Relaxed surfaces of KLiY2Ge2S6 (P21/m)

Miller indices refer to the conventional cell with roughly a = 8.4 Å, b = 3.9 Å, c = 17.1 Å, beta = 85.6°. A slab's termination, or an adsorbate's site, needn't be the most stable one. Unless it was free, the lattice is the bulk crystal's, which may come from another functional.

A (001) slab (4 Ge, 2 K, 2 Li, 12 S and 4 Y atoms), relaxed in r2SCAN+rVV10 with the first 12 atoms held:
24
Lattice="3.9063 0 0 0 8.3074 0 0 0 32.4607" pbc="T T F"
S 0.977 4.916 13.338
Y 2.93 3.109 13.619
K 2.93 7.186 13.585
S 0.977 1.223 13.747
Ge 0.977 1.232 16.204
S 2.93 2.81 16.403
S 2.93 6.946 16.635
Ge 0.977 5.369 16.846
Li 2.93 2.664 19.032
S 0.977 0.909 19.3
S 0.977 5.295 19.264
Y 2.93 7.222 19.292
S 0.977 4.866 7.894
Ge 2.93 6.371 7.967
K 0.977 0.811 9.983
S 2.93 6.713 10.359
Y 0.977 4.783 10.614
S 2.93 2.967 10.85
Li 0.977 5.621 21.812
S 2.93 2.933 21.923
S 2.93 7.302 22.013
Y 0.977 1.008 22.086
Ge 2.93 3.05 24.334
S 0.977 1.561 24.682

A (10-1) slab (8 Ge, 4 K, 4 Li, 24 S and 8 Y atoms), relaxed in r2SCAN+rVV10 with the first 24 atoms held:
48
Lattice="3.9063 0 0 0 19.2298 0 0 0 31.5248" pbc="T T F"
S 0.977 8.062 12.363
Y 0.977 17.52 12.408
S 2.93 4.202 12.676
Ge 2.93 14.499 12.948
S 0.977 0.797 13.489
Y 0.977 10.598 13.497
S 2.93 16.621 14.112
K 2.93 6.811 14.274
S 0.977 12.943 15.027
Li 2.93 0.239 15.174
Ge 0.977 3.408 15.182
S 2.93 9.856 15.236
S 0.977 5.602 16.289
Ge 2.93 12.049 16.343
Li 0.977 15.219 16.351
S 2.93 2.515 16.498
K 0.977 8.647 17.251
S 0.977 18.067 17.412
Y 2.93 4.86 18.028
S 2.93 14.66 18.036
Ge 0.977 0.958 18.576
S 0.977 11.255 18.849
Y 2.93 17.167 19.117
S 2.93 7.396 19.162
Ge 0.977 7.285 7.897
S 0.977 9.453 8.827
S 2.93 6.393 9.187
Li 0.977 0.128 9.574
K 0.977 12.428 9.735
S 0.977 2.492 10.087
Y 2.93 8.707 10.591
S 2.93 18.426 10.63
Ge 0.977 4.689 11.133
S 0.977 15.021 11.451
S 2.93 11.262 11.746
Y 2.93 1.717 11.798
Y 0.977 13.74 19.727
S 0.977 4.196 19.779
S 2.93 0.436 20.074
Ge 2.93 10.769 20.391
Y 0.977 6.751 20.934
S 0.977 16.262 20.895
S 2.93 12.966 21.438
K 2.93 3.029 21.79
Li 2.93 15.33 21.951
S 0.977 9.065 22.338
S 2.93 6.005 22.697
Ge 2.93 8.173 23.627

A (101) slab (8 Ge, 4 K, 4 Li, 24 S and 8 Y atoms), relaxed in r2SCAN+rVV10 with the first 24 atoms held:
48
Lattice="3.9063 0 0 0 18.8594 0 0 0 31.6318" pbc="T T F"
Y 0.977 11.165 12.16
S 0.977 1.614 12.301
S 2.93 5.04 12.817
Ge 2.93 14.299 12.785
S 0.977 8.704 13.449
Y 0.977 18.072 13.599
Li 2.93 2.591 13.783
S 2.93 12.07 13.82
S 0.977 15.774 14.96
Ge 0.977 5.707 15.327
S 2.93 18.852 15.361
K 2.93 9.429 15.614
K 0.977 12.903 16.017
S 0.977 3.479 16.271
Ge 2.93 16.625 16.305
S 2.93 6.558 16.672
Li 0.977 0.882 17.848
S 0.977 10.261 17.812
Y 2.93 4.26 18.033
S 2.93 13.628 18.183
Ge 0.977 8.033 18.847
S 0.977 17.291 18.815
S 2.93 1.858 19.331
Y 2.93 11.167 19.471
Ge 0.977 2.114 7.819
K 0.977 9.173 8.533
S 0.977 0.001 8.86
S 2.93 3.107 9.041
S 0.977 6.759 10.222
Y 2.93 0.869 10.506
S 2.93 10.156 10.552
Li 0.977 16.243 10.721
Ge 0.977 4.598 11.242
S 0.977 13.808 11.279
S 2.93 17.259 11.81
Y 2.93 7.643 11.899
Y 0.977 14.688 19.733
S 0.977 5.073 19.822
S 2.93 8.523 20.353
Ge 2.93 17.734 20.389
Li 2.93 6.088 20.911
Y 0.977 2.603 21.126
S 0.977 12.176 21.08
S 2.93 15.573 21.41
S 0.977 0.366 22.591
S 2.93 3.471 22.771
K 2.93 13.158 23.099
Ge 2.93 1.359 23.813
